Relaxed structures: Fm-3m CaTe(100) on F-43m AgI(110)

3 cells of CaTe(100) on 2 of AgI(110), with [011] along [1-10]; the film is strained by +2.4% and −3.5% in the plane and +0.4% along its normal. The learned potential PET-MAD placed the film on the substrate, for up to three pairs of terminations. DFT then relaxed up to 6 Å on each side of the interface, with the rest of the substrate held and the rest of the film rigid, and the same atoms of each slab alone.

The interface (16 Ag, 18 Ca, 16 I and 18 Te atoms), relaxed in r2SCAN+rVV10:
68
Lattice="4.6049 0 0 0 13.0246 0 0 0 50.4" pbc="T T F"
I 4.21 1.716 7.661
I 4.21 8.228 7.661
Ag 1.869 2.559 8.992
Ag 1.869 9.072 8.992
Ag 0.273 0.201 9.888
Ag 0.273 6.713 9.888
I 2.484 5.031 10.168
I 2.484 11.543 10.168
I 0 1.628 12.367
Ag 2.302 3.256 12.367
I 0 8.14 12.367
Ag 2.302 9.768 12.367
Ag 0 0 14.669
I 2.302 4.884 14.669
Ag 0 6.512 14.669
I 2.302 11.396 14.669
I 0 1.628 16.972
Ag 2.302 3.256 16.972
I 0 8.14 16.972
Ag 2.302 9.768 16.972
Ag 0 0 19.274
I 2.302 4.884 19.274
Ag 0 6.512 19.274
I 2.302 11.396 19.274
Ag 2.404 2.993 21.28
I 0.092 1.497 21.619
Ag 2.345 9.718 21.552
I 0.047 8.05 21.775
I 2.367 4.619 23.618
I 2.391 11.671 23.681
Ag 0.061 6.367 24.039
Ag 0.094 0.307 24.235
Te 0.079 1.653 26.63
Ca 2.381 3.849 26.659
Te 0.079 6.071 26.8
Ca 2.383 12.409 26.764
Ca 2.385 8.229 26.906
Te 0.081 10.29 26.853
Ca 0.08 1.62 29.906
Te 2.381 3.797 29.877
Te 2.381 12.505 29.948
Ca 0.081 5.977 29.962
Te 2.381 8.132 30.007
Ca 0.079 10.323 29.955
Te 0.079 1.631 33.124
Ca 2.381 3.802 33.124
Te 0.079 5.972 33.124
Ca 2.381 8.143 33.124
Te 0.079 10.314 33.124
Ca 2.381 12.485 33.124
Ca 0.079 1.631 36.316
Te 2.381 3.802 36.316
Ca 0.079 5.972 36.316
Te 2.381 8.143 36.316
Ca 0.079 10.314 36.316
Te 2.381 12.485 36.316
Te 0.082 1.632 39.472
Ca 2.387 3.804 39.525
Te 0.082 5.974 39.472
Ca 2.387 8.146 39.525
Te 0.082 10.315 39.472
Ca 2.387 12.487 39.525
Ca 0.082 1.633 42.57
Ca 0.082 5.974 42.57
Ca 0.082 10.316 42.57
Te 2.384 3.803 42.739
Te 2.384 8.145 42.739
Te 2.384 12.486 42.739

The strained slab of Fm-3m CaTe(100) alone (18 Ca and 18 Te atoms), relaxed in r2SCAN+rVV10:
36
Lattice="4.6049 0 0 0 13.0246 0 0 0 30.24" pbc="T T F"
Te 0.079 1.628 7.104
Te 0.079 5.973 7.103
Te 0.079 10.315 7.104
Ca 2.38 3.8 7.272
Ca 2.384 8.144 7.271
Ca 2.382 12.483 7.267
Ca 0.079 1.631 10.31
Ca 0.079 5.971 10.31
Ca 0.078 10.312 10.311
Te 2.381 3.801 10.367
Te 2.381 8.142 10.366
Te 2.381 12.484 10.364
Te 0.079 1.631 13.522
Ca 2.381 3.802 13.522
Te 0.079 5.972 13.522
Ca 2.381 8.143 13.522
Te 0.079 10.314 13.522
Ca 2.381 12.485 13.522
Ca 0.079 1.631 16.714
Te 2.381 3.802 16.714
Ca 0.079 5.972 16.714
Te 2.381 8.143 16.714
Ca 0.079 10.314 16.714
Te 2.381 12.485 16.714
Te 0.082 1.632 19.87
Ca 2.387 3.804 19.922
Te 0.082 5.974 19.87
Ca 2.387 8.146 19.922
Te 0.082 10.315 19.87
Ca 2.387 12.487 19.922
Ca 0.082 1.633 22.968
Ca 0.082 5.974 22.968
Ca 0.082 10.316 22.968
Te 2.384 3.803 23.137
Te 2.384 8.145 23.137
Te 2.384 12.486 23.137
